Relaxed structures: Fm-3m MgS(100) on Fd-3m Si(100)

1 cell of MgS(100) on 1 of Si(100), with [01-1] along [011]; the film is strained by +4.8% and +4.8% in the plane and −2.4% along its normal. The learned potential PET-MAD placed the film on the substrate, for up to three pairs of terminations. DFT then relaxed up to 6 Å on each side of the interface, with the rest of the substrate held and the rest of the film rigid, and the same atoms of each slab alone.

The interface (2 H, 7 Mg, 7 S and 17 Si atoms), relaxed in r2SCAN+rVV10:
33
Lattice="3.8403 0 0 0 3.8403 0 0 0 53.76" pbc="T T F"
H 1.923 1.659 6.782
H 1.915 3.691 7.932
Si 1.92 2.223 8.156
Si 3.839 1.895 9.447
Si 0 3.818 10.804
Si 1.92 0.002 12.16
Si 1.92 1.92 13.514
Si 0 1.92 14.872
Si 0 0 16.23
Si 1.92 0 17.587
Si 1.92 1.92 18.945
Si 0 1.92 20.303
Si 0 0 21.661
Si 1.92 0 23.018
Si 1.92 1.92 24.376
Si 0.002 1.941 25.737
Si 3.825 0.024 27.101
Si 1.897 0.043 28.481
Si 2.533 1.965 29.715
S 1.577 1.206 31.805
Mg 3.72 3.182 31.769
Mg 1.752 1.353 34.335
S 3.627 3.236 34.315
S 1.715 1.32 36.856
Mg 3.635 3.24 36.856
Mg 1.715 1.32 39.383
S 3.635 3.24 39.383
S 1.715 1.32 41.91
Mg 3.635 3.24 41.91
S 3.633 3.236 44.415
Mg 1.72 1.322 44.48
Mg 3.634 3.243 46.865
S 1.714 1.316 47.037

The strained slab of Fm-3m MgS(100) alone (7 Mg and 7 S atoms), relaxed in r2SCAN+rVV10:
14
Lattice="3.8403 0 0 0 3.8403 0 0 0 28.8" pbc="T T F"
S 1.743 1.386 6.747
Mg 3.661 3.31 6.918
Mg 1.743 1.389 9.304
S 3.664 3.307 9.369
S 1.744 1.39 11.873
Mg 3.664 3.31 11.873
Mg 1.744 1.39 14.4
S 3.664 3.31 14.4
S 1.744 1.39 16.927
Mg 3.664 3.31 16.927
S 3.663 3.306 19.431
Mg 1.749 1.393 19.496
Mg 3.664 3.314 21.882
S 1.743 1.386 22.053
